Relaxed point defects in NaBi3Se5 (C2/m)

Each is one defect in a periodic cell, named by the atoms that it adds and removes. Nearby atoms may have rearranged, and its site needn't be the most stable one. Unless it was free, the lattice is the bulk crystal's, which may come from another functional.

Se in place of one Na atom (Bi30Na9Se51, charge +1), relaxed in r2SCAN+rVV10:
90
Lattice="7.001 -10.4092 0.0212 7.001 10.4092 0.0212 -1.7058 0 17.3808" pbc="T T T"
Na 7.091 -6.18 0.053
Na 7.062 -2.064 0.149
Na 7.069 2.072 0.147
Na 7.101 6.174 0.073
Se 9.145 -4.084 0.623
Se 2.018 -2.087 0.639
Se 2.037 2.097 0.635
Se 9.181 4.065 0.601
Se 9.118 0.001 0.688
Bi 3.693 -4.17 1.885
Bi 3.69 4.165 1.907
Bi 10.919 -2.026 2.042
Bi 3.679 0.003 1.981
Bi 10.955 2.008 2.027
Se 12.937 -0.017 2.362
Se 5.723 -6.21 2.475
Se 5.608 -2.082 2.517
Se 5.612 2.082 2.515
Se 5.717 6.214 2.488
Se 8.666 4.161 4.249
Se 8.666 -4.172 4.253
Se 1.685 -2.096 4.256
Se 8.648 -0.005 4.251
Se 1.684 2.081 4.252
Bi -0.206 -0.004 4.936
Bi 6.8 -6.236 4.999
Bi 6.763 -2.087 5.006
Bi 6.767 2.089 5.007
Bi 6.799 6.234 5.006
Se 11.835 -2.076 5.938
Se 11.832 2.072 5.924
Se 4.878 -4.172 6.025
Se 4.874 -0.002 6.021
Se 4.878 4.166 6.029
Bi 9.922 -4.167 6.793
Bi 2.931 -2.085 6.801
Bi 9.913 -0.002 6.771
Bi 2.93 2.079 6.801
Bi 9.922 4.162 6.79
Se 8.145 -6.243 7.806
Se 8.143 -2.082 7.806
Se 1.141 0.001 7.783
Se 8.142 2.089 7.804
Se 8.148 6.246 7.813
Na 6.119 -8.328 8.636
Na 6.122 8.327 8.649
Na 6.148 -4.162 8.716
Na 6.15 0 8.719
Na 6.149 4.162 8.724
Se 4.161 -6.246 9.629
Se 4.157 -2.082 9.639
Se 11.158 0 9.632
Se 4.154 2.078 9.636
Se 4.16 6.241 9.63
Bi 2.342 -4.158 10.606
Bi 9.349 -2.092 10.618
Bi 2.327 0.002 10.596
Bi 9.351 2.097 10.615
Bi 2.341 4.161 10.605
Se 0.388 -2.08 11.339
Se 0.383 2.083 11.322
Se 7.425 -4.152 11.426
Se 7.427 0.002 11.441
Se 7.429 4.16 11.438
Bi 5.482 -6.238 12.394
Bi 5.466 -2.063 12.397
Bi 12.448 0.002 12.351
Bi 5.466 2.064 12.4
Bi 5.476 6.238 12.392
Se 3.621 -4.152 13.165
Se 10.633 -2.086 13.173
Se 3.607 0.008 13.172
Se 10.631 2.099 13.166
Se 3.616 4.162 13.166
Se -0.239 0.045 14.835
Se 6.655 -6.273 14.949
Se 6.543 -2.114 14.981
Se 6.553 2.112 14.976
Se 6.642 6.272 14.954
Bi 8.472 4.244 15.441
Bi 8.474 -4.231 15.476
Bi 8.334 -0.012 15.501
Bi 1.648 -2.088 15.668
Bi 1.679 2.122 15.666
Se 11.631 -0.01 16.31
Se 3.262 -4.172 16.832
Se 10.298 2.077 16.839
Se 10.262 -2.105 16.866
Se 3.265 0 16.931
Se 3.27 4.2 16.857

Se in place of one Na atom (Bi30Na9Se51, charge +3), relaxed in r2SCAN+rVV10:
90
Lattice="7.001 -10.4092 0.0212 7.001 10.4092 0.0212 -1.7058 0 17.3808" pbc="T T T"
Se 9.18 0.002 0.538
Se 9.198 -4.024 0.567
Se 1.79 -1.974 0.619
Se 1.792 1.961 0.613
Se 9.188 4.031 0.571
Bi 10.88 -2.025 1.827
Bi 10.882 2.034 1.821
Bi 3.781 -4.267 1.994
Bi 3.734 -0.001 2.014
Bi 3.772 4.264 1.992
Se 12.934 0.003 2.442
Se 5.696 -6.174 2.463
Se 5.619 -2.088 2.474
Se 5.616 2.086 2.473
Se 5.68 6.17 2.469
Se 8.699 -4.167 4.236
Se 8.69 -0.01 4.189
Se 8.7 4.149 4.238
Se 1.728 -2.108 4.274
Se 1.729 2.091 4.275
Bi 6.797 -2.076 4.993
Bi 6.796 2.069 4.992
Bi 6.85 -6.227 5.051
Bi -0.041 -0.002 5.11
Bi 6.85 6.223 5.053
Se 4.903 -4.168 5.998
Se 11.904 -2.073 5.965
Se 4.898 -0.004 5.998
Se 11.899 2.062 5.956
Se 4.905 4.159 6.002
Bi 9.945 -0.006 6.707
Bi 9.958 -4.14 6.775
Bi 2.985 -2.111 6.827
Bi 2.987 2.103 6.829
Bi 9.958 4.131 6.774
Se 8.155 -6.237 7.776
Se 8.154 -2.078 7.757
Se 1.146 0.001 7.768
Se 8.155 2.078 7.755
Se 8.154 6.238 7.774
Na 6.148 -8.321 8.706
Na 6.148 -4.16 8.709
Na 6.149 0 8.711
Na 6.15 4.156 8.71
Na 6.15 8.32 8.71
Se 4.143 -6.241 9.64
Se 11.152 -0.004 9.646
Se 4.143 6.235 9.638
Se 4.143 -2.081 9.659
Se 4.143 2.076 9.659
Bi 2.343 -4.134 10.639
Bi 9.315 -2.106 10.586
Bi 9.315 2.108 10.588
Bi 2.341 4.137 10.637
Bi 2.356 0.002 10.708
Se 7.396 -4.161 11.416
Se 7.404 0.001 11.421
Se 0.397 2.069 11.447
Se 7.398 4.163 11.418
Se 0.402 -2.066 11.457
Bi 12.342 -0.002 12.305
Bi 5.45 -6.227 12.359
Bi 5.503 -2.073 12.422
Bi 5.504 2.071 12.42
Bi 5.451 6.224 12.361
Se 10.572 -2.095 13.139
Se 10.573 2.104 13.14
Se 3.6 -4.154 13.176
Se 3.608 0.006 13.226
Se 3.602 4.163 13.176
Se 6.623 -6.173 14.942
Se 6.686 -2.09 14.938
Se 6.683 2.087 14.939
Se 6.608 6.173 14.949
Se -0.634 -0.005 14.971
Bi 8.531 -4.269 15.412
Bi 8.565 0.002 15.398
Bi 8.523 4.267 15.418
Bi 1.419 -2.033 15.59
Bi 1.423 2.02 15.586
Se 3.113 -4.03 16.842
Se 10.514 -1.956 16.801
Se 10.513 1.973 16.794
Se 3.111 4.022 16.841
Se 3.124 -0.004 16.876
Na 5.306 -6.05 17.393
Na 5.303 -2.025 17.397
Se -1.705 -0.002 17.376
Na 5.298 2.021 17.397
Na 5.29 6.055 17.397

Se in place of one Na atom (Bi30Na9Se51, charge -1), loosely relaxed in r2SCAN+rVV10:
90
Lattice="7.001 -10.4092 0.0212 7.001 10.4092 0.0212 -1.7058 0 17.3808" pbc="T T T"
Na 7.039 -2.078 0.06
Na 7.031 2.09 0.056
Na 7.025 6.28 0.065
Se 9.084 -4.148 0.629
Se 2.074 -2.057 0.586
Se 9.09 0.032 0.627
Se 2.086 2.1 0.584
Se 9.069 4.18 0.604
Bi 10.821 2.163 1.807
Bi 3.768 -4.098 1.889
Bi 10.793 -2.054 1.919
Bi 3.775 0.042 1.906
Bi 3.777 4.171 1.918
Se 5.763 -6.14 2.385
Se 12.756 -0.02 2.404
Se 5.687 -2.057 2.506
Se 5.696 2.093 2.506
Se 5.692 6.251 2.52
Se 1.84 -2.295 4.209
Se 1.784 2.072 4.21
Se 8.678 -4.2 4.283
Se 8.64 -0.075 4.338
Se 8.718 4.074 4.354
Bi 6.804 -6.304 4.921
Bi -0.074 -0.133 4.873
Se 11.89 1.806 5.043
Bi 6.837 2.043 5.048
Bi 6.846 6.194 5.038
Bi 6.783 -2.11 5.051
Se 11.944 -2.043 6.018
Se 4.885 -4.267 6.063
Se 4.876 -0.046 6.059
Se 4.9 4.154 6.053
Bi 9.961 -4.207 6.83
Bi 2.941 -2.105 6.828
Bi 2.929 2.063 6.796
Bi 9.966 -0.007 6.949
Bi 9.906 4.195 7.03
Se 4.967 -8.132 7.367
Se 1.15 -0.017 7.725
Se 8.214 -6.203 7.782
Se 8.177 -2.059 7.84
Se 8.077 2.043 7.872
Se 8.064 6.317 7.91
Na 6.143 -4.248 8.721
Na 6.118 8.406 8.727
Na 6.12 -0.032 8.761
Na 6.127 4.17 8.757
Se 4.124 -2.097 9.678
Se 4.124 2.078 9.66
Se 4.132 6.251 9.671
Se 4.053 -6.168 9.767
Se 11.057 -0.085 9.767
Bi 2.289 0.022 10.6
Bi 2.299 4.158 10.603
Bi 2.312 -4.133 10.684
Bi 9.351 -2.086 10.708
Bi 9.311 2.076 10.727
Se 0.328 2.09 11.313
Se 7.325 -4.211 11.423
Se 0.338 -2.024 11.426
Se 7.372 -0.003 11.465
Se 7.371 4.164 11.462
Bi 5.454 2.085 12.449
Bi 5.511 -6.25 12.46
Bi 5.455 -2.094 12.465
Bi 12.503 0.028 12.479
Bi 5.455 6.26 12.461
Se 3.594 -4.149 13.236
Se 3.562 0.008 13.168
Se 10.572 2.085 13.25
Se 3.579 4.176 13.183
Se 10.602 -2.079 13.26
Se 6.71 -6.245 14.933
Se -0.301 0.038 14.911
Se 6.641 -2.084 14.971
Se 6.622 2.094 14.963
Se 6.626 6.281 14.97
Bi 1.592 -2.073 15.523
Bi 8.539 0.015 15.529
Bi 1.623 2.099 15.531
Bi 8.541 4.198 15.513
Bi 8.599 -4.143 15.569
Se 3.264 -4.139 16.802
Se 10.274 -2.064 16.844
Se 3.289 0.002 16.839
Se 10.298 2.118 16.751
Se 3.292 4.187 16.85
Na 5.343 -6.218 17.326
Na -1.666 0.03 17.306

Se in place of one Na atom (Bi30Na9Se51, charge +2, atomic moments summing to 0.7 μB), relaxed in r2SCAN+rVV10:
90
Lattice="7.001 -10.4092 0.0212 7.001 10.4092 0.0212 -1.7058 0 17.3808" pbc="T T T"
Na 6.99 -2.032 0.04
Na 7.054 6.096 0.025
Se 9.149 -0.011 0.537
Se 9.078 -4.139 0.59
Se 1.788 -1.935 0.61
Se 9.196 4.02 0.569
Se 2.015 2.183 0.69
Bi 10.813 -2.147 1.808
Bi 10.882 1.97 1.822
Bi 3.772 4.2 1.935
Bi 3.768 -4.272 1.989
Bi 3.734 0.053 1.992
Se 12.88 -0.106 2.397
Se 5.671 -6.195 2.473
Se 5.606 -2.092 2.489
Se 5.669 2.076 2.463
Se 5.733 6.219 2.458
Se 8.693 -4.16 4.246
Se 8.691 -0.003 4.213
Se 8.687 4.162 4.238
Se 1.728 -2.097 4.27
Se 1.714 2.096 4.254
Bi 6.837 -6.221 5.043
Bi 6.789 -2.073 4.988
Bi 6.804 2.082 4.994
Bi 6.83 6.247 5.004
Bi -0.065 0.004 5.057
Se 4.901 -4.165 6.006
Se 11.896 -2.066 5.991
Se 4.896 0.005 6.004
Se 11.894 2.069 5.965
Se 4.897 4.163 6.006
Bi 9.947 -0.001 6.73
Bi 9.958 -4.142 6.783
Bi 2.969 -2.1 6.827
Bi 2.982 2.106 6.82
Bi 9.948 4.146 6.79
Se 1.13 0.001 7.745
Se 8.151 -6.236 7.777
Se 8.155 -2.074 7.778
Se 8.148 2.084 7.766
Se 8.159 6.247 7.792
Na 6.147 -8.321 8.701
Na 6.15 -4.162 8.712
Na 6.149 -0.001 8.711
Na 6.148 4.161 8.706
Na 6.151 8.321 8.713
Se 4.14 -6.249 9.622
Se 4.151 -2.087 9.648
Se 4.144 2.071 9.637
Se 4.149 6.234 9.636
Se 11.17 -0.003 9.668
Bi 2.353 -4.149 10.623
Bi 9.32 -2.107 10.595
Bi 9.332 2.097 10.588
Bi 2.343 4.139 10.63
Bi 2.354 -0.003 10.684
Se 7.406 -4.166 11.409
Se 0.407 -2.071 11.447
Se 7.406 -0.008 11.413
Se 0.405 2.062 11.421
Se 7.401 4.162 11.409
Bi 5.47 -6.25 12.409
Bi 5.497 -2.085 12.418
Bi 12.365 -0.008 12.355
Bi 5.511 2.07 12.425
Bi 5.464 6.219 12.37
Se 10.573 2.093 13.146
Se 3.613 -4.165 13.175
Se 10.587 -2.099 13.161
Se 3.61 0 13.201
Se 3.608 4.156 13.167
Se 6.632 -2.078 14.949
Se 6.694 2.09 14.923
Se 6.633 6.194 14.94
Se 6.569 -6.222 14.955
Se -0.58 0.105 15.012
Bi 8.567 -0.054 15.42
Bi 8.534 4.269 15.426
Bi 8.529 -4.2 15.48
Bi 1.419 -1.968 15.591
Bi 1.488 2.142 15.606
Se 10.288 -2.182 16.725
Se 3.105 -4.02 16.845
Se 10.513 1.93 16.803
Se 3.222 4.135 16.823
Se 3.155 0.01 16.876
Na 5.247 -6.102 17.386
Se -1.701 -0.001 17.374
Na 5.313 2.031 17.373

Se in place of one Bi atom (Bi29Na10Se51, charge +1), loosely relaxed in r2SCAN+rVV10:
90
Lattice="7.001 -10.4092 0.0212 7.001 10.4092 0.0212 -1.7058 0 17.3808" pbc="T T T"
Na 7.016 -6.271 0.053
Na 7.05 -2.136 0.103
Na 7.047 2.14 0.105
Na 7.018 6.275 0.055
Se 2.192 -1.94 0.512
Se 2.192 1.94 0.512
Se 9.065 -4.202 0.633
Se 9.066 4.201 0.635
Se 9.063 0.001 0.663
Se 4.003 0.002 1.421
Bi 3.748 -4.072 1.83
Bi 3.747 4.077 1.829
Bi 10.778 -2.107 1.935
Bi 10.78 2.11 1.936
Se 5.534 -1.869 2.447
Se 5.53 1.871 2.448
Se 5.668 -6.179 2.488
Se 12.683 -0.001 2.507
Se 5.667 6.181 2.487
Se 1.655 -2.095 4.247
Se 1.653 2.078 4.247
Se 8.646 -4.164 4.253
Se 8.661 -0.01 4.267
Se 8.644 4.144 4.251
Bi 6.799 -6.247 5.003
Bi 6.781 -2.037 5.05
Bi -0.203 -0.003 4.982
Bi 6.799 6.242 5
Bi 6.78 2.029 5.05
Se 4.85 -4.144 6.014
Se 11.853 -2.091 6.033
Se 11.853 2.079 6.032
Se 4.849 4.133 6.01
Se 4.915 -0.004 6.137
Bi 9.926 -4.177 6.787
Bi 2.913 -2.098 6.808
Bi 9.95 -0.005 6.811
Bi 2.914 2.087 6.806
Bi 9.926 4.166 6.785
Se 8.094 -2.086 7.743
Se 8.095 2.085 7.745
Se 8.138 -6.248 7.823
Se 1.127 0 7.837
Se 8.136 6.247 7.821
Na 6.141 -8.328 8.714
Na 6.14 -4.165 8.716
Na 6.137 4.16 8.713
Na 6.141 8.326 8.714
Na 6.163 -0.001 8.79
Se 4.145 -6.252 9.63
Se 11.125 -0.004 9.629
Se 4.146 6.245 9.633
Se 4.145 -2.083 9.66
Se 4.145 2.075 9.66
Bi 2.358 -4.167 10.62
Bi 2.358 0 10.617
Bi 2.36 4.169 10.62
Bi 9.352 -2.081 10.654
Bi 9.353 2.082 10.652
Se 7.407 -4.162 11.424
Se 0.41 -2.088 11.417
Se 0.41 2.088 11.417
Se 7.406 4.163 11.422
Se 7.432 0.001 11.468
Bi 5.493 -6.255 12.411
Bi 12.499 -0.001 12.438
Bi 5.493 6.253 12.412
Bi 5.509 -2.091 12.468
Bi 5.51 2.089 12.469
Se 3.622 -4.168 13.179
Se 10.601 -2.078 13.182
Se 3.639 0.005 13.231
Se 10.602 2.087 13.182
Se 3.622 4.177 13.179
Se -0.359 0 14.892
Se 6.621 -6.247 14.964
Se 6.619 -2.085 14.996
Se 6.619 2.085 14.997
Se 6.622 6.247 14.966
Bi 1.541 -2.151 15.366
Bi 1.542 2.151 15.365
Bi 8.572 -4.141 15.574
Bi 8.524 0 15.584
Bi 8.572 4.14 15.576
Se 3.369 0.002 16.649
Se 3.275 -4.146 16.776
Se 3.273 4.15 16.775
Se 10.266 -2.088 16.859
Se 10.267 2.089 16.859
Na -1.698 0.001 17.373

Na in place of one Se atom (Bi30Na11Se49, charge +1), loosely relaxed in r2SCAN+rVV10:
90
Lattice="7.001 -10.4092 0.0212 7.001 10.4092 0.0212 -1.7058 0 17.3808" pbc="T T T"
Na 13.967 0 0.14
Na 7.224 -2.467 0.19
Na 7.227 2.466 0.197
Se 8.89 -0.001 0.583
Se 9.124 -4.339 0.682
Se 2.037 -2.043 0.7
Se 2.036 2.04 0.698
Se 9.125 4.341 0.686
Bi 3.944 -0.002 1.428
Bi 10.696 -2.119 1.949
Bi 10.701 2.121 1.95
Bi 3.885 -4.09 2.011
Bi 3.884 4.096 2.009
Se 5.682 -6.288 2.469
Se 5.778 -2.04 2.454
Se 12.562 -0.002 2.538
Se 5.775 2.04 2.454
Se 5.679 6.29 2.47
Se 1.623 -2.094 4.241
Se 1.622 2.078 4.241
Se 8.649 -4.172 4.275
Se 8.67 -0.008 4.288
Se 8.648 4.156 4.274
Bi 6.792 -6.271 5.022
Bi 6.784 -2.066 5.023
Bi -0.256 -0.001 4.984
Bi 6.781 2.062 5.023
Bi 6.793 6.268 5.02
Se 4.807 -4.15 5.932
Se 4.806 4.14 5.931
Se 11.846 -2.09 6.041
Se 11.846 2.083 6.04
Se 4.868 -0.004 6.071
Bi 9.907 -4.176 6.812
Bi 2.912 -2.089 6.774
Bi 9.92 -0.004 6.831
Bi 2.913 2.082 6.772
Bi 9.906 4.169 6.811
Se 8.112 -6.241 7.81
Se 8.119 -2.083 7.805
Se 1.094 -0.001 7.793
Se 8.12 2.084 7.806
Se 8.112 6.243 7.809
Na 6.113 -8.325 8.711
Na 6.1 -4.163 8.664
Na 6.1 4.162 8.665
Na 6.114 8.321 8.712
Na 6.141 -0.001 8.758
Se 4.132 -6.243 9.632
Se 4.128 -2.092 9.622
Se 4.129 2.084 9.622
Se 4.132 6.235 9.634
Se 11.141 -0.004 9.678
Bi 2.292 0 10.513
Bi 2.329 -4.163 10.615
Bi 9.328 -2.084 10.647
Bi 9.329 2.085 10.647
Bi 2.329 4.161 10.615
Se 7.377 -4.163 11.373
Se 0.39 -2.068 11.374
Se 0.389 2.069 11.373
Se 7.376 4.163 11.373
Se 7.411 0.002 11.46
Bi 5.468 -6.256 12.384
Bi 5.464 -2.108 12.404
Bi 12.461 -0.002 12.428
Bi 5.464 2.105 12.403
Bi 5.467 6.249 12.386
Se 3.582 0.004 13.116
Se 3.603 -4.176 13.171
Se 10.599 -2.087 13.196
Se 10.6 2.095 13.198
Se 3.603 4.184 13.171
Se 6.684 -6.296 14.91
Se 6.685 6.303 14.91
Se 6.568 -2.122 14.969
Se -0.482 -0.003 14.979
Se 6.56 2.122 14.972
Bi 8.603 -4.234 15.625
Bi 1.433 -2.014 15.64
Bi 8.49 0.003 15.568
Bi 1.423 2.019 15.631
Bi 8.596 4.237 15.626
Na 4.666 0.001 15.749
Se 3.259 -4.11 16.855
Se 10.185 -2.053 16.876
Se 10.187 2.057 16.875
Se 3.261 4.109 16.854
Na 5.273 -6.29 17.345
Na 5.273 6.289 17.347

Na in place of one Se atom (Bi30Na11Se49, charge +3), relaxed in r2SCAN+rVV10:
90
Lattice="7.001 -10.4092 0.0212 7.001 10.4092 0.0212 -1.7058 0 17.3808" pbc="T T T"
Na 0.122 0.001 0.006
Na 7.158 -6.458 0.08
Na 7.167 6.465 0.094
Na 7.209 -2.362 0.183
Na 4.665 -0.001 0.217
Na 7.209 2.355 0.192
Se 2.398 -1.871 0.353
Se 2.397 1.87 0.35
Se 9.17 -4.267 0.554
Se 8.986 -0.002 0.612
Se 9.167 4.264 0.558
Bi 3.788 -4.021 1.656
Bi 3.785 4.017 1.656
Bi 10.795 -2.128 1.914
Bi 10.797 2.127 1.912
Se 5.676 -6.198 2.433
Se 5.673 6.195 2.436
Se 5.599 -1.87 2.451
Se 12.682 0 2.468
Se 5.595 1.869 2.457
Bi 3.645 -0.001 3.337
Se 8.666 -4.179 4.205
Se 8.711 -0.008 4.245
Se 8.667 4.162 4.206
Se 1.628 -2.095 4.256
Se 1.63 2.093 4.255
Bi 6.66 -6.179 4.974
Bi 6.924 -2.118 4.957
Bi -0.28 0.001 4.968
Bi 6.926 2.116 4.964
Bi 6.657 6.175 4.977
Se 4.767 -0.006 5.876
Se 4.842 -4.16 5.992
Se 11.858 -2.101 6.019
Se 11.857 2.098 6.024
Se 4.855 4.158 6.004
Bi 9.922 -4.17 6.791
Bi 9.927 -0.004 6.844
Bi 9.922 4.167 6.793
Bi 2.81 -2.141 6.862
Bi 2.811 2.134 6.865
Se 8.09 -6.227 7.793
Se 8.09 -2.063 7.752
Se 1.11 0.006 7.827
Se 8.089 2.061 7.752
Se 8.087 6.229 7.795
Na 6.115 -8.328 8.738
Na 6.098 -4.148 8.707
Na 6.104 4.14 8.716
Na 6.115 8.327 8.736
Na 6.172 -0.002 8.813
Se 4.125 -6.259 9.589
Se 4.14 -2.06 9.62
Se 11.12 -0.004 9.61
Se 4.14 2.051 9.62
Se 4.128 6.251 9.588
Bi 2.331 -4.175 10.594
Bi 9.34 -2.078 10.63
Bi 9.339 2.077 10.632
Bi 2.331 4.176 10.594
Bi 2.376 0.001 10.668
Se 7.404 -4.162 11.387
Se 7.407 4.161 11.396
Se 0.434 -2.094 11.457
Se 7.429 0.001 11.469
Se 0.435 2.096 11.458
Bi 5.464 -6.256 12.339
Bi 5.463 6.253 12.337
Bi 5.515 -2.092 12.447
Bi 12.468 -0.002 12.429
Bi 5.514 2.087 12.45
Se 3.611 -4.173 13.127
Se 3.611 4.183 13.127
Se 10.602 -2.087 13.165
Se 3.652 0.003 13.247
Se 10.603 2.095 13.167
Se -0.355 0 14.845
Se 6.59 -6.144 14.902
Se 6.583 6.149 14.906
Se 6.605 -2.102 14.986
Se 6.596 2.098 14.992
Bi 1.435 -2.305 15.12
Bi 1.439 2.305 15.121
Bi 8.667 -4.06 15.496
Bi 8.656 4.06 15.497
Bi 8.488 0 15.558
Se 3.364 -4.125 16.635
Se 3.367 4.123 16.638
Se 10.276 -2.05 16.83
Se 10.272 2.052 16.826

Na in place of one Se atom (Bi30Na11Se49, charge -1), loosely relaxed in r2SCAN+rVV10:
90
Lattice="7.001 -10.4092 0.0212 7.001 10.4092 0.0212 -1.7058 0 17.3808" pbc="T T T"
Na 6.884 -6.281 0.041
Na 6.919 2.127 0.02
Na 6.882 6.275 0.044
Na 13.874 -0.002 0.083
Se 8.924 -4.178 0.584
Se 1.945 -2.082 0.61
Se 8.929 -0.007 0.558
Se 1.945 2.074 0.613
Se 8.936 4.18 0.586
Bi 3.664 -4.197 1.881
Bi 10.65 -2.05 1.881
Bi 10.654 2.046 1.88
Bi 3.657 4.196 1.883
Bi 3.662 -0.002 1.971
Se 5.56 -6.272 2.498
Se 5.584 -2.095 2.466
Se 12.527 -0.004 2.527
Se 5.574 2.096 2.474
Se 5.553 6.264 2.502
Se 8.695 -4.174 4.234
Se 1.682 -2.084 4.199
Se 8.693 -0.009 4.229
Se 1.69 2.068 4.208
Se 8.693 4.157 4.232
Bi 6.803 -6.239 4.986
Bi 6.816 -2.097 4.968
Bi -0.157 -0.004 5.032
Bi 6.815 2.094 4.972
Bi 6.803 6.233 4.991
Se 4.909 -0.003 5.942
Se 4.94 -4.178 6.007
Se 4.948 4.165 6.033
Se 11.958 -2.084 6.105
Se 11.954 2.08 6.101
Bi 9.993 -4.171 6.825
Bi 2.961 -2.066 6.785
Bi 9.984 -0.006 6.798
Bi 2.956 2.043 6.789
Bi 9.987 4.162 6.821
Se 1.167 -0.003 7.699
Se 8.173 -6.253 7.752
Se 8.187 -2.085 7.75
Se 8.182 2.087 7.753
Se 8.167 6.252 7.754
Na 6.203 -4.164 8.712
Na 6.226 -0.001 8.66
Na 6.264 -8.366 8.81
Na 6.199 4.157 8.754
Na 6.269 8.363 8.82
Se 4.24 -2.028 9.472
Se 4.235 2.012 9.517
Se 4.225 -6.254 9.562
Se 11.184 0.001 9.613
Se 4.227 6.252 9.565
Bi 2.388 -4.193 10.594
Bi 9.356 -2.046 10.648
Bi 2.372 4.207 10.583
Bi 9.358 2.063 10.653
Bi 2.99 0.008 11.278
Se 7.532 -4.237 11.391
Se 7.49 0.008 11.4
Se 7.552 4.259 11.416
Se 0.582 2.051 11.522
Se 0.598 -2.028 11.554
Bi 5.327 -2.139 12.218
Bi 5.603 -6.325 12.332
Bi 5.296 2.156 12.264
Bi 5.597 6.326 12.337
Bi 12.573 0 12.4
Se 3.654 -4.209 13.113
Se 3.633 4.263 13.116
Se 10.668 -2.061 13.152
Se 10.667 2.082 13.154
Na 4.491 0.001 14.501
Se 6.491 -2.068 14.851
Se 6.488 2.071 14.875
Se 6.499 -6.228 14.952
Se -0.504 0.002 14.958
Se 6.494 6.218 14.958
Bi 8.453 -4.154 15.546
Bi 1.353 -2.138 15.52
Bi 8.401 -0.003 15.474
Bi 1.364 2.131 15.528
Bi 8.456 4.142 15.542
Se 3.137 -4.191 16.784
Se 10.141 -2.076 16.8
Se 10.144 2.076 16.802
Se 3.139 4.19 16.788
Se 3.123 0.002 16.853
Na 5.195 -2.128 17.373

Na in place of one Se atom (Bi30Na11Se49, charge -3), relaxed in r2SCAN+rVV10:
90
Lattice="7.001 -10.4092 0.0212 7.001 10.4092 0.0212 -1.7058 0 17.3808" pbc="T T T"
Na 7.057 2.213 0.049
Na 7.056 -2.213 0.05
Na 13.927 -0.002 0.077
Se 9.049 -4.234 0.534
Se 8.985 -0.002 0.47
Se 9.049 4.236 0.535
Se 1.998 -2.062 0.596
Se 2 2.058 0.594
Bi 3.732 -4.127 1.838
Bi 10.736 -2.069 1.82
Bi 10.734 2.066 1.818
Bi 3.735 4.125 1.836
Bi 3.551 -0.002 1.96
Se 5.619 -6.267 2.431
Se 5.624 6.264 2.428
Se 5.623 -2.033 2.458
Se 12.558 0 2.504
Se 5.623 2.032 2.457
Se 8.663 -4.166 4.217
Se 1.692 -2.083 4.228
Se 8.657 -0.004 4.229
Se 1.692 2.072 4.227
Se 8.664 4.156 4.217
Bi 6.799 -6.258 4.963
Bi 6.768 -2.088 4.975
Bi 6.765 2.09 4.976
Bi 6.803 6.258 4.961
Bi -0.108 0.001 5.051
Se 4.877 -4.189 5.95
Se 11.89 -2.086 6.042
Se 4.884 0.001 5.995
Se 4.879 4.186 5.954
Se 11.9 2.083 6.063
Bi 9.942 -4.155 6.805
Bi 9.932 -0.001 6.797
Bi 9.944 4.155 6.806
Bi 2.954 -2.081 6.899
Bi 2.953 2.079 6.896
Se 8.104 -6.239 7.732
Se 1.121 0.001 7.706
Se 8.106 6.244 7.734
Se 8.132 -2.072 7.756
Se 8.131 2.078 7.756
Na 6.094 -4.142 8.708
Na 6.096 4.138 8.721
Na 6.146 8.355 8.728
Na 6.165 -8.363 8.757
Na 6.064 0.003 8.75
Se 4.183 -2.127 9.498
Se 4.175 2.128 9.505
Se 4.133 -6.252 9.567
Se 11.123 -0.002 9.619
Se 4.131 6.246 9.566
Bi 2.341 -4.127 10.581
Bi 2.339 4.135 10.581
Bi 9.281 -2.085 10.657
Bi 9.285 2.094 10.653
Se 7.454 -4.214 11.371
Se 0.348 -2.095 11.387
Se 7.415 0.006 11.417
Se 0.371 2.091 11.432
Se 7.468 4.229 11.377
Bi 5.572 -6.307 12.31
Bi 5.2 -2.025 12.276
Bi 5.18 2.021 12.278
Bi 5.574 6.308 12.303
Bi 12.522 0.003 12.359
Bi 2.933 -0.001 12.716
Se 3.537 -4.158 13.119
Se 10.612 -2.081 13.145
Se 10.611 2.095 13.145
Se 3.522 4.173 13.114
Se 6.656 -2.174 14.819
Se 6.65 2.172 14.818
Se 6.601 -6.289 14.892
Se -0.472 -0.006 14.928
Se 6.609 6.291 14.885
Na 5.043 -0.009 15.012
Bi 1.532 -2 15.424
Bi 8.544 0.002 15.419
Bi 1.521 1.996 15.417
Bi 8.543 -4.253 15.458
Bi 8.538 4.246 15.456
Se 10.215 -2.087 16.746
Se 10.217 2.087 16.747
Se 3.241 -4.119 16.767
Se 3.24 4.115 16.763
Se 3.121 0.004 16.889
Na 5.259 6.26 17.344
Na 5.261 -6.263 17.355
